Relaxed structures from a DFT study of the reaction SiHCl3(g) → SiHCl2* + Cl* (dissociative adsorption; SiHCl2 goes to the Ge atom and Cl to the Si atom) at two neighbouring rebonded atoms at a step's foot (bare Si and bare Ge) on otherwise H-covered Si(001)-2×1 with rebonded SB steps

They can include metastable forms and reference structures, such as a clean host or a free molecule. Learned potentials proposed many of the starting structures, and made any amorphous part.

A slab (Cl3GeH91Si204), relaxed in r2SCAN+rVV10 with the first 128 atoms held:
299
Lattice="15.3748 0 0 0 30.7495 0 0 0 25" pbc="T T F"
H 1.922 0.789 6
H 5.766 0.789 6
H 9.609 0.789 6
H 13.453 0.789 6
H 1.922 3.055 6
H 5.766 3.055 6
H 9.609 3.055 6
H 13.453 3.055 6
H 1.922 4.633 6
H 5.766 4.633 6
H 9.609 4.633 6
H 13.453 4.633 6
H 1.922 6.899 6
H 5.766 6.899 6
H 9.609 6.899 6
H 13.453 6.899 6
H 1.922 8.476 6
H 5.766 8.476 6
H 9.609 8.476 6
H 13.453 8.476 6
H 1.922 10.742 6
H 5.766 10.742 6
H 9.609 10.742 6
H 13.453 10.742 6
H 1.922 12.32 6
H 5.766 12.32 6
H 9.609 12.32 6
H 13.453 12.32 6
H 1.922 14.586 6
H 5.766 14.586 6
H 9.609 14.586 6
H 13.453 14.586 6
H 1.922 16.164 6
H 5.766 16.164 6
H 9.609 16.164 6
H 13.453 16.164 6
H 1.922 18.43 6
H 5.766 18.43 6
H 9.609 18.43 6
H 13.453 18.43 6
H 1.922 20.007 6
H 5.766 20.007 6
H 9.609 20.007 6
H 13.453 20.007 6
H 1.922 22.273 6
H 5.766 22.273 6
H 9.609 22.273 6
H 13.453 22.273 6
H 1.922 23.851 6
H 5.766 23.851 6
H 9.609 23.851 6
H 13.453 23.851 6
H 1.922 26.117 6
H 5.766 26.117 6
H 9.609 26.117 6
H 13.453 26.117 6
H 1.922 27.695 6
H 5.766 27.695 6
H 9.609 27.695 6
H 13.453 27.695 6
H 1.922 29.961 6
H 5.766 29.961 6
H 9.609 29.961 6
H 13.453 29.961 6
Si 1.922 1.922 6.968
Si 5.766 1.922 6.968
Si 9.609 1.922 6.968
Si 13.453 1.922 6.968
Si 1.922 5.766 6.968
Si 5.766 5.766 6.968
Si 9.609 5.766 6.968
Si 13.453 5.766 6.968
Si 1.922 9.609 6.968
Si 5.766 9.609 6.968
Si 9.609 9.609 6.968
Si 13.453 9.609 6.968
Si 1.922 13.453 6.968
Si 5.766 13.453 6.968
Si 9.609 13.453 6.968
Si 13.453 13.453 6.968
Si 1.922 17.297 6.968
Si 5.766 17.297 6.968
Si 9.609 17.297 6.968
Si 13.453 17.297 6.968
Si 1.922 21.14 6.968
Si 5.766 21.14 6.968
Si 9.609 21.14 6.968
Si 13.453 21.14 6.968
Si 1.922 24.984 6.968
Si 5.766 24.984 6.968
Si 9.609 24.984 6.968
Si 13.453 24.984 6.968
Si 1.922 28.828 6.968
Si 5.766 28.828 6.968
Si 9.609 28.828 6.968
Si 13.453 28.828 6.968
Si 0 1.922 8.327
Si 3.844 1.922 8.327
Si 7.687 1.922 8.327
Si 11.531 1.922 8.327
Si 0 5.766 8.327
Si 3.844 5.766 8.327
Si 7.687 5.766 8.327
Si 11.531 5.766 8.327
Si 0 9.609 8.327
Si 3.844 9.609 8.327
Si 7.687 9.609 8.327
Si 11.531 9.609 8.327
Si 0 13.453 8.327
Si 3.844 13.453 8.327
Si 7.687 13.453 8.327
Si 11.531 13.453 8.327
Si 0 17.297 8.327
Si 3.844 17.297 8.327
Si 7.687 17.297 8.327
Si 11.531 17.297 8.327
Si 0 21.14 8.327
Si 3.844 21.14 8.327
Si 7.687 21.14 8.327
Si 11.531 21.14 8.327
Si 0 24.984 8.327
Si 3.844 24.984 8.327
Si 7.687 24.984 8.327
Si 11.531 24.984 8.327
Si 0 28.828 8.327
Si 3.844 28.828 8.327
Si 7.687 28.828 8.327
Si 11.531 28.828 8.327
Si 0 3.844 9.629
Si 3.844 3.844 9.631
Si 7.689 3.844 9.63
Si 11.534 3.843 9.628
Si 3.852 11.524 9.615
Si 7.685 11.528 9.618
Si 11.559 11.523 9.624
Si 15.335 11.528 9.62
Si 3.863 26.911 9.616
Si 7.668 26.911 9.616
Si 11.551 26.911 9.615
Si 15.355 26.911 9.615
Si 3.863 15.382 9.668
Si 7.665 15.381 9.668
Si 11.562 15.382 9.669
Si 15.345 15.38 9.669
Si 3.875 19.219 9.711
Si 7.654 19.219 9.711
Si 11.565 19.219 9.71
Si 15.341 19.219 9.71
Si 3.868 23.057 9.669
Si 7.662 23.057 9.668
Si 11.556 23.057 9.668
Si 15.35 23.057 9.668
Si 3.837 7.714 9.789
Si 7.691 7.715 9.786
Si 11.546 7.714 9.792
Si 15.366 7.717 9.794
Si 3.845 30.719 9.794
Si 7.686 30.719 9.795
Si 11.534 30.719 9.794
Si 15.373 30.719 9.794
Si 1.922 3.844 10.945
Si 5.766 3.842 10.945
Si 9.612 3.84 10.942
Si 13.454 3.846 10.945
Si 1.909 11.499 10.865
Si 9.616 11.503 10.898
Si 5.773 11.594 10.948
Si 9.613 15.388 10.95
Si 1.922 26.94 10.869
Si 9.609 26.941 10.868
Si 13.444 11.563 10.987
Si 1.917 15.381 10.952
Si 1.921 19.218 11.006
Si 9.609 19.223 11.004
Si 1.921 23.056 10.953
Si 9.609 23.059 10.951
Si 5.765 26.858 10.957
Si 13.453 26.858 10.958
Si 5.764 15.441 11.065
Si 13.453 15.415 11.081
Si 5.765 23.011 11.072
Si 13.453 23.01 11.072
Si 9.613 7.748 11.216
Si 1.919 7.757 11.231
Si 5.765 7.754 11.224
Si 5.765 19.222 11.174
Si 13.454 19.218 11.174
Si 1.922 30.68 11.234
Si 5.765 30.659 11.244
Si 9.61 30.679 11.233
Si 13.453 30.66 11.245
Si 13.458 7.8 11.257
Si 1.908 13.394 12.16
Si 9.661 13.414 12.175
Si 1.921 25.043 12.161
Si 9.609 25.045 12.161
Si 5.751 13.486 12.332
Si 1.918 17.269 12.304
Si 9.614 17.276 12.303
Si 1.921 21.168 12.304
Si 9.609 21.172 12.303
Si 5.765 24.968 12.338
Si 13.453 24.967 12.337
Si 1.922 2.01 12.429
Si 5.766 2.002 12.427
Si 9.613 2.008 12.427
Si 13.454 2.005 12.425
Si 1.92 5.679 12.428
Si 5.767 5.679 12.434
Si 9.616 5.676 12.422
Si 13.455 5.693 12.418
Si 13.426 13.463 12.357
Si 1.911 9.848 12.517
Si 5.727 9.846 12.538
Si 9.764 9.801 12.537
Si 1.922 28.588 12.525
Si 9.609 28.589 12.525
Si 13.389 9.879 12.596
Si 5.763 17.278 12.558
Si 13.451 17.271 12.553
Si 5.765 21.167 12.556
Si 13.452 21.166 12.554
Si 5.765 28.558 12.559
Si 13.453 28.559 12.559
Si 7.772 10.73 13.335
Si 7.761 13.211 13.528
Si 3.845 2.638 13.643
Si 7.689 2.635 13.638
Si 11.535 2.642 13.641
Si 15.373 2.641 13.642
Si 3.842 5.049 13.643
Si 7.695 5.045 13.638
Si 11.539 5.053 13.638
Si 15.37 5.052 13.64
Si 0.049 13.12 13.566
Si 3.772 13.143 13.564
Si 11.47 13.113 13.632
Si 0.062 25.304 13.567
Si 3.781 25.304 13.567
Si 7.749 25.306 13.566
Si 11.469 25.307 13.566
Si 0.002 10.614 13.725
Si 3.803 10.652 13.728
Si 0.023 27.802 13.736
Si 3.82 27.802 13.736
Si 7.711 27.804 13.736
Si 11.508 27.804 13.736
Si 0.112 17.178 13.804
Si 3.725 17.183 13.804
Si 7.804 17.195 13.8
Si 11.417 17.198 13.806
Si 0.114 21.256 13.803
Si 3.727 21.257 13.804
Si 7.803 21.263 13.802
Si 11.415 21.266 13.802
Ge 11.519 10.488 14.169
Si 0.703 15.058 14.896
Si 3.124 15.072 14.903
Si 8.426 15.102 14.917
Si 10.845 15.087 14.895
Si 0.711 23.37 14.9
Si 3.131 23.37 14.901
Si 8.399 23.374 14.901
Si 10.82 23.376 14.9
H 0 2.114 15.039
H 3.846 2.113 15.041
H 7.689 2.115 15.038
H 11.533 2.115 15.039
H -0.001 5.577 15.038
H 3.845 5.577 15.042
H 7.703 5.561 15.04
H 11.531 5.58 15.036
Si 0.712 19.217 14.979
Si 3.126 19.22 14.981
Si 8.405 19.229 14.982
Si 10.819 19.233 14.979
H 0.056 10.137 15.14
H 3.802 10.144 15.13
H 0.039 28.294 15.146
H 3.804 28.294 15.146
H 7.727 28.295 15.145
H 11.491 28.296 15.145
H 8.03 10.095 15.172
Cl 6.154 8.165 16.149
H 0.226 15.067 16.313
H 3.616 15.064 16.314
H 7.905 15.068 16.316
H 11.304 15.114 16.317
H 0.227 23.37 16.314
H 3.616 23.37 16.314
H 7.914 23.373 16.314
H 11.305 23.374 16.313
H 0.22 19.219 16.39
H 3.621 19.219 16.391
H 7.907 19.225 16.39
H 11.311 19.231 16.389
Si 7.297 9.801 16.465
Cl 6.17 11.425 16.888
Cl 8.667 9.469 17.905

A slab (Cl3GeH91Si204), relaxed in r2SCAN+rVV10 with the first 128 atoms held:
299
Lattice="15.3748 0 0 0 30.7495 0 0 0 25" pbc="T T F"
H 1.922 0.789 6
H 5.766 0.789 6
H 9.609 0.789 6
H 13.453 0.789 6
H 1.922 3.055 6
H 5.766 3.055 6
H 9.609 3.055 6
H 13.453 3.055 6
H 1.922 4.633 6
H 5.766 4.633 6
H 9.609 4.633 6
H 13.453 4.633 6
H 1.922 6.899 6
H 5.766 6.899 6
H 9.609 6.899 6
H 13.453 6.899 6
H 1.922 8.476 6
H 5.766 8.476 6
H 9.609 8.476 6
H 13.453 8.476 6
H 1.922 10.742 6
H 5.766 10.742 6
H 9.609 10.742 6
H 13.453 10.742 6
H 1.922 12.32 6
H 5.766 12.32 6
H 9.609 12.32 6
H 13.453 12.32 6
H 1.922 14.586 6
H 5.766 14.586 6
H 9.609 14.586 6
H 13.453 14.586 6
H 1.922 16.164 6
H 5.766 16.164 6
H 9.609 16.164 6
H 13.453 16.164 6
H 1.922 18.43 6
H 5.766 18.43 6
H 9.609 18.43 6
H 13.453 18.43 6
H 1.922 20.007 6
H 5.766 20.007 6
H 9.609 20.007 6
H 13.453 20.007 6
H 1.922 22.273 6
H 5.766 22.273 6
H 9.609 22.273 6
H 13.453 22.273 6
H 1.922 23.851 6
H 5.766 23.851 6
H 9.609 23.851 6
H 13.453 23.851 6
H 1.922 26.117 6
H 5.766 26.117 6
H 9.609 26.117 6
H 13.453 26.117 6
H 1.922 27.695 6
H 5.766 27.695 6
H 9.609 27.695 6
H 13.453 27.695 6
H 1.922 29.961 6
H 5.766 29.961 6
H 9.609 29.961 6
H 13.453 29.961 6
Si 1.922 1.922 6.968
Si 5.766 1.922 6.968
Si 9.609 1.922 6.968
Si 13.453 1.922 6.968
Si 1.922 5.766 6.968
Si 5.766 5.766 6.968
Si 9.609 5.766 6.968
Si 13.453 5.766 6.968
Si 1.922 9.609 6.968
Si 5.766 9.609 6.968
Si 9.609 9.609 6.968
Si 13.453 9.609 6.968
Si 1.922 13.453 6.968
Si 5.766 13.453 6.968
Si 9.609 13.453 6.968
Si 13.453 13.453 6.968
Si 1.922 17.297 6.968
Si 5.766 17.297 6.968
Si 9.609 17.297 6.968
Si 13.453 17.297 6.968
Si 1.922 21.14 6.968
Si 5.766 21.14 6.968
Si 9.609 21.14 6.968
Si 13.453 21.14 6.968
Si 1.922 24.984 6.968
Si 5.766 24.984 6.968
Si 9.609 24.984 6.968
Si 13.453 24.984 6.968
Si 1.922 28.828 6.968
Si 5.766 28.828 6.968
Si 9.609 28.828 6.968
Si 13.453 28.828 6.968
Si 0 1.922 8.327
Si 3.844 1.922 8.327
Si 7.687 1.922 8.327
Si 11.531 1.922 8.327
Si 0 5.766 8.327
Si 3.844 5.766 8.327
Si 7.687 5.766 8.327
Si 11.531 5.766 8.327
Si 0 9.609 8.327
Si 3.844 9.609 8.327
Si 7.687 9.609 8.327
Si 11.531 9.609 8.327
Si 0 13.453 8.327
Si 3.844 13.453 8.327
Si 7.687 13.453 8.327
Si 11.531 13.453 8.327
Si 0 17.297 8.327
Si 3.844 17.297 8.327
Si 7.687 17.297 8.327
Si 11.531 17.297 8.327
Si 0 21.14 8.327
Si 3.844 21.14 8.327
Si 7.687 21.14 8.327
Si 11.531 21.14 8.327
Si 0 24.984 8.327
Si 3.844 24.984 8.327
Si 7.687 24.984 8.327
Si 11.531 24.984 8.327
Si 0 28.828 8.327
Si 3.844 28.828 8.327
Si 7.687 28.828 8.327
Si 11.531 28.828 8.327
Si 0.001 3.843 9.629
Si 3.843 3.844 9.63
Si 7.687 3.844 9.63
Si 11.531 3.843 9.63
Si 3.864 11.528 9.613
Si 7.673 11.525 9.625
Si 11.549 11.525 9.622
Si 15.356 11.527 9.616
Si 3.863 26.911 9.615
Si 7.667 26.911 9.615
Si 11.551 26.911 9.615
Si 15.355 26.911 9.615
Si 3.868 15.381 9.668
Si 7.661 15.381 9.668
Si 11.557 15.381 9.669
Si 15.351 15.381 9.667
Si 3.876 19.219 9.71
Si 7.653 19.219 9.71
Si 11.564 19.219 9.711
Si 15.342 19.219 9.71
Si 3.868 23.057 9.668
Si 7.662 23.057 9.668
Si 11.556 23.057 9.668
Si 15.35 23.057 9.669
Si 0.002 7.715 9.791
Si 3.844 7.716 9.792
Si 7.683 7.715 9.791
Si 11.534 7.717 9.795
Si -0.001 30.718 9.793
Si 3.846 30.719 9.794
Si 7.684 30.718 9.793
Si 11.533 30.719 9.794
Si 1.922 3.843 10.945
Si 5.765 3.842 10.945
Si 9.608 3.84 10.944
Si 13.454 3.841 10.944
Si 1.924 11.497 10.866
Si 9.614 11.497 10.894
Si 1.922 26.94 10.869
Si 9.609 26.94 10.868
Si 5.767 11.579 10.958
Si 13.451 11.58 10.962
Si 1.922 15.38 10.953
Si 9.609 15.388 10.951
Si 1.921 19.218 11.006
Si 9.608 19.223 11.004
Si 1.921 23.056 10.953
Si 9.609 23.058 10.952
Si 5.765 26.858 10.957
Si 13.453 26.857 10.957
Si 5.763 15.43 11.072
Si 13.455 15.431 11.072
Si 5.765 23.01 11.072
Si 13.453 23.01 11.072
Si 9.605 7.746 11.229
Si 1.923 7.756 11.234
Si 5.764 7.774 11.241
Si 13.459 7.769 11.238
Si 5.764 19.22 11.173
Si 13.453 19.22 11.174
Si 1.922 30.679 11.234
Si 5.765 30.659 11.245
Si 9.608 30.676 11.232
Si 13.455 30.656 11.243
Si 1.923 13.392 12.16
Si 9.613 13.408 12.168
Si 1.921 25.043 12.161
Si 9.609 25.044 12.161
Si 5.761 13.472 12.336
Si 13.461 13.476 12.34
Si 1.921 17.269 12.304
Si 9.607 17.276 12.304
Si 1.921 21.168 12.304
Si 9.608 21.172 12.303
Si 5.765 24.967 12.338
Si 13.452 24.967 12.338
Si 1.922 2.009 12.429
Si 5.765 2.002 12.427
Si 9.606 2.004 12.426
Si 13.457 1.998 12.423
Si 1.922 5.676 12.43
Si 5.765 5.682 12.426
Si 9.608 5.671 12.431
Si 13.456 5.68 12.427
Si 1.928 9.848 12.522
Si 9.581 9.817 12.531
Si 13.483 9.86 12.543
Si 1.922 28.588 12.525
Si 9.609 28.588 12.524
Si 5.755 9.869 12.553
Si 5.763 17.275 12.555
Si 13.453 17.275 12.557
Si 5.764 21.166 12.555
Si 13.452 21.166 12.556
Si 5.765 28.558 12.559
Si 13.453 28.557 12.559
Si -0.001 2.636 13.643
Si 3.845 2.637 13.642
Si 7.686 2.636 13.643
Si 11.533 2.624 13.634
Si -0.001 5.047 13.646
Si 3.846 5.048 13.643
Si 7.684 5.048 13.645
Si 11.535 5.03 13.632
Si 0.067 13.129 13.57
Si 3.781 13.131 13.568
Si 7.749 13.151 13.562
Si 11.474 13.203 13.57
Si 0.062 25.303 13.567
Si 3.781 25.303 13.567
Si 7.749 25.305 13.566
Si 11.468 25.307 13.567
Si 0.034 10.628 13.732
Si 3.82 10.632 13.736
Si 7.694 10.647 13.691
Si 0.024 27.802 13.736
Si 3.82 27.802 13.737
Si 7.711 27.803 13.736
Si 11.507 27.804 13.736
Ge 11.517 10.639 13.759
Si 0.115 17.18 13.805
Si 3.727 17.181 13.804
Si 7.8 17.189 13.804
Si 11.413 17.203 13.803
Si 0.115 21.256 13.804
Si 3.727 21.257 13.804
Si 7.801 21.261 13.802
Si 11.414 21.266 13.803
H 10.036 7.855 14.915
Si 0.713 15.066 14.901
Si 3.133 15.067 14.901
Si 8.394 15.08 14.907
Si 10.814 15.107 14.912
Si 0.711 23.37 14.901
Si 3.132 23.37 14.901
Si 8.398 23.374 14.901
Si 10.818 23.376 14.901
H -0.001 2.108 15.039
H 3.845 2.111 15.04
H 7.687 2.109 15.041
H 11.532 2.105 15.034
H 11.54 5.525 15.04
H 3.846 5.575 15.04
H 7.684 5.578 15.041
H 15.373 5.574 15.043
Si 0.714 19.219 14.981
Si 3.129 19.219 14.981
Si 8.399 19.226 14.981
Si 10.814 19.234 14.981
H 0.044 10.133 15.141
H 3.803 10.141 15.145
H 0.039 28.293 15.146
H 3.804 28.293 15.146
H 7.727 28.294 15.145
H 11.491 28.296 15.145
Si 10.478 8.079 16.299
H 0.229 15.066 16.315
H 3.618 15.068 16.314
H 7.905 15.08 16.319
H 11.306 15.101 16.322
H 0.227 23.37 16.314
H 3.616 23.369 16.314
H 7.913 23.372 16.314
H 11.304 23.373 16.314
Cl 12.51 8.156 16.376
H 0.221 19.219 16.391
H 3.622 19.219 16.39
H 7.905 19.226 16.391
H 11.309 19.229 16.391
Cl 9.703 9.829 16.985
Cl 9.816 6.561 17.474

A slab (Cl3GeH91Si204), relaxed in r2SCAN+rVV10 with the first 128 atoms held:
299
Lattice="15.3748 0 0 0 30.7495 0 0 0 25" pbc="T T F"
H 1.922 0.789 6
H 5.766 0.789 6
H 9.609 0.789 6
H 13.453 0.789 6
H 1.922 3.055 6
H 5.766 3.055 6
H 9.609 3.055 6
H 13.453 3.055 6
H 1.922 4.633 6
H 5.766 4.633 6
H 9.609 4.633 6
H 13.453 4.633 6
H 1.922 6.899 6
H 5.766 6.899 6
H 9.609 6.899 6
H 13.453 6.899 6
H 1.922 8.476 6
H 5.766 8.476 6
H 9.609 8.476 6
H 13.453 8.476 6
H 1.922 10.742 6
H 5.766 10.742 6
H 9.609 10.742 6
H 13.453 10.742 6
H 1.922 12.32 6
H 5.766 12.32 6
H 9.609 12.32 6
H 13.453 12.32 6
H 1.922 14.586 6
H 5.766 14.586 6
H 9.609 14.586 6
H 13.453 14.586 6
H 1.922 16.164 6
H 5.766 16.164 6
H 9.609 16.164 6
H 13.453 16.164 6
H 1.922 18.43 6
H 5.766 18.43 6
H 9.609 18.43 6
H 13.453 18.43 6
H 1.922 20.007 6
H 5.766 20.007 6
H 9.609 20.007 6
H 13.453 20.007 6
H 1.922 22.273 6
H 5.766 22.273 6
H 9.609 22.273 6
H 13.453 22.273 6
H 1.922 23.851 6
H 5.766 23.851 6
H 9.609 23.851 6
H 13.453 23.851 6
H 1.922 26.117 6
H 5.766 26.117 6
H 9.609 26.117 6
H 13.453 26.117 6
H 1.922 27.695 6
H 5.766 27.695 6
H 9.609 27.695 6
H 13.453 27.695 6
H 1.922 29.961 6
H 5.766 29.961 6
H 9.609 29.961 6
H 13.453 29.961 6
Si 1.922 1.922 6.968
Si 5.766 1.922 6.968
Si 9.609 1.922 6.968
Si 13.453 1.922 6.968
Si 1.922 5.766 6.968
Si 5.766 5.766 6.968
Si 9.609 5.766 6.968
Si 13.453 5.766 6.968
Si 1.922 9.609 6.968
Si 5.766 9.609 6.968
Si 9.609 9.609 6.968
Si 13.453 9.609 6.968
Si 1.922 13.453 6.968
Si 5.766 13.453 6.968
Si 9.609 13.453 6.968
Si 13.453 13.453 6.968
Si 1.922 17.297 6.968
Si 5.766 17.297 6.968
Si 9.609 17.297 6.968
Si 13.453 17.297 6.968
Si 1.922 21.14 6.968
Si 5.766 21.14 6.968
Si 9.609 21.14 6.968
Si 13.453 21.14 6.968
Si 1.922 24.984 6.968
Si 5.766 24.984 6.968
Si 9.609 24.984 6.968
Si 13.453 24.984 6.968
Si 1.922 28.828 6.968
Si 5.766 28.828 6.968
Si 9.609 28.828 6.968
Si 13.453 28.828 6.968
Si 0 1.922 8.327
Si 3.844 1.922 8.327
Si 7.687 1.922 8.327
Si 11.531 1.922 8.327
Si 0 5.766 8.327
Si 3.844 5.766 8.327
Si 7.687 5.766 8.327
Si 11.531 5.766 8.327
Si 0 9.609 8.327
Si 3.844 9.609 8.327
Si 7.687 9.609 8.327
Si 11.531 9.609 8.327
Si 0 13.453 8.327
Si 3.844 13.453 8.327
Si 7.687 13.453 8.327
Si 11.531 13.453 8.327
Si 0 17.297 8.327
Si 3.844 17.297 8.327
Si 7.687 17.297 8.327
Si 11.531 17.297 8.327
Si 0 21.14 8.327
Si 3.844 21.14 8.327
Si 7.687 21.14 8.327
Si 11.531 21.14 8.327
Si 0 24.984 8.327
Si 3.844 24.984 8.327
Si 7.687 24.984 8.327
Si 11.531 24.984 8.327
Si 0 28.828 8.327
Si 3.844 28.828 8.327
Si 7.687 28.828 8.327
Si 11.531 28.828 8.327
Si 0.001 3.843 9.63
Si 3.845 3.844 9.63
Si 7.688 3.844 9.631
Si 11.531 3.844 9.63
Si 3.862 11.528 9.612
Si 7.674 11.526 9.623
Si 11.55 11.525 9.622
Si 15.353 11.527 9.617
Si 3.863 26.911 9.615
Si 7.668 26.911 9.615
Si 11.551 26.911 9.615
Si 15.355 26.911 9.615
Si 3.867 15.382 9.667
Si 7.661 15.382 9.668
Si 11.558 15.381 9.669
Si 15.35 15.381 9.667
Si 3.876 19.219 9.71
Si 7.653 19.219 9.71
Si 11.564 19.219 9.71
Si 15.342 19.219 9.71
Si 3.868 23.057 9.668
Si 7.662 23.057 9.668
Si 11.556 23.057 9.668
Si 15.35 23.057 9.668
Si 0.003 7.715 9.791
Si 3.847 7.715 9.795
Si 7.682 7.715 9.793
Si 11.532 7.717 9.797
Si 3.844 30.718 9.792
Si 7.685 30.718 9.793
Si 11.535 30.718 9.792
Si 15.373 30.719 9.794
Si 1.923 3.843 10.944
Si 5.765 3.844 10.947
Si 9.61 3.841 10.945
Si 13.454 3.84 10.943
Si 1.922 11.498 10.865
Si 9.615 11.496 10.893
Si 1.922 26.94 10.869
Si 9.609 26.94 10.868
Si 5.766 11.581 10.956
Si 13.449 11.579 10.965
Si 1.921 15.382 10.953
Si 9.609 15.389 10.951
Si 1.921 19.219 11.006
Si 9.608 19.223 11.004
Si 1.921 23.056 10.953
Si 9.609 23.058 10.951
Si 5.765 26.857 10.957
Si 13.453 26.857 10.957
Si 5.763 15.434 11.07
Si 13.455 15.43 11.073
Si 5.765 23.01 11.072
Si 13.453 23.01 11.072
Si 9.602 7.743 11.234
Si 1.924 7.755 11.234
Si 5.765 7.77 11.248
Si 13.459 7.768 11.238
Si 5.764 19.222 11.173
Si 13.453 19.221 11.174
Si 1.922 30.678 11.233
Si 5.763 30.655 11.24
Si 9.612 30.675 11.229
Si 13.454 30.658 11.244
Si 1.921 13.394 12.158
Si 9.617 13.408 12.166
Si 1.921 25.043 12.161
Si 9.609 25.044 12.161
Si 5.758 13.476 12.331
Si 13.459 13.475 12.343
Si 1.921 17.27 12.304
Si 9.607 17.277 12.303
Si 1.921 21.169 12.304
Si 9.608 21.172 12.303
Si 5.765 24.967 12.338
Si 13.453 24.967 12.338
Si 1.922 2.008 12.428
Si 5.762 1.995 12.42
Si 9.614 2.001 12.422
Si 13.454 2.001 12.426
Si 1.924 5.675 12.43
Si 5.769 5.679 12.44
Si 9.607 5.668 12.439
Si 13.455 5.679 12.425
Si 1.929 9.849 12.52
Si 9.587 9.817 12.533
Si 13.48 9.858 12.547
Si 1.922 28.588 12.525
Si 9.609 28.588 12.524
Si 5.751 9.873 12.552
Si 5.763 17.277 12.554
Si 13.453 17.276 12.556
Si 5.764 21.167 12.555
Si 13.453 21.167 12.556
Si 5.765 28.557 12.558
Si 13.453 28.558 12.559
Si -0.001 2.636 13.641
Si 3.846 2.633 13.641
Si 7.686 2.613 13.63
Si 11.533 2.633 13.64
Si 0 5.046 13.642
Si 3.844 5.044 13.647
Si 7.687 5.017 13.647
Si 11.536 5.044 13.644
Si 0.067 13.13 13.569
Si 3.779 13.136 13.566
Si 7.747 13.165 13.554
Si 11.473 13.195 13.575
Si 0.062 25.304 13.567
Si 3.781 25.304 13.567
Si 7.749 25.306 13.566
Si 11.468 25.307 13.566
Si 0.036 10.628 13.73
Si 3.817 10.639 13.734
Si 7.695 10.668 13.665
Si 0.024 27.802 13.736
Si 3.82 27.802 13.736
Si 7.711 27.804 13.735
Si 11.507 27.804 13.735
Ge 11.514 10.623 13.782
Si 0.115 17.181 13.805
Si 3.727 17.183 13.804
Si 7.8 17.194 13.802
Si 11.414 17.203 13.803
Si 0.115 21.257 13.804
Si 3.727 21.258 13.804
Si 7.801 21.263 13.802
Si 11.415 21.266 13.802
Si 0.713 15.067 14.901
Si 3.133 15.069 14.9
Si 8.394 15.087 14.904
Si 10.815 15.106 14.91
Si 0.711 23.371 14.901
Si 3.132 23.371 14.901
Si 8.398 23.375 14.901
Si 10.819 23.376 14.901
H 0 2.109 15.039
H 3.846 2.104 15.038
H 7.687 2.086 15.027
H 11.532 2.105 15.037
H -0.001 5.573 15.039
H 3.835 5.565 15.046
H 11.543 5.564 15.043
Si 0.714 19.22 14.981
Si 3.129 19.22 14.981
Si 8.4 19.229 14.981
Si 10.814 19.235 14.981
H 7.694 5.488 15.059
H 0.049 10.136 15.139
H 3.793 10.155 15.145
H 0.039 28.294 15.146
H 3.804 28.294 15.145
H 7.727 28.296 15.144
H 11.491 28.295 15.145
Cl 6.072 7.945 15.858
Cl 9.411 7.967 15.865
H 0.229 15.067 16.314
H 3.619 15.068 16.313
H 7.901 15.081 16.314
H 11.301 15.103 16.323
H 0.227 23.37 16.314
H 3.616 23.37 16.314
H 7.913 23.373 16.314
H 11.304 23.373 16.314
H 0.221 19.22 16.391
H 3.622 19.219 16.39
H 7.905 19.226 16.39
H 11.309 19.23 16.391
Si 7.735 8.564 16.855
H 7.728 10.024 16.977
Cl 7.734 7.721 18.702
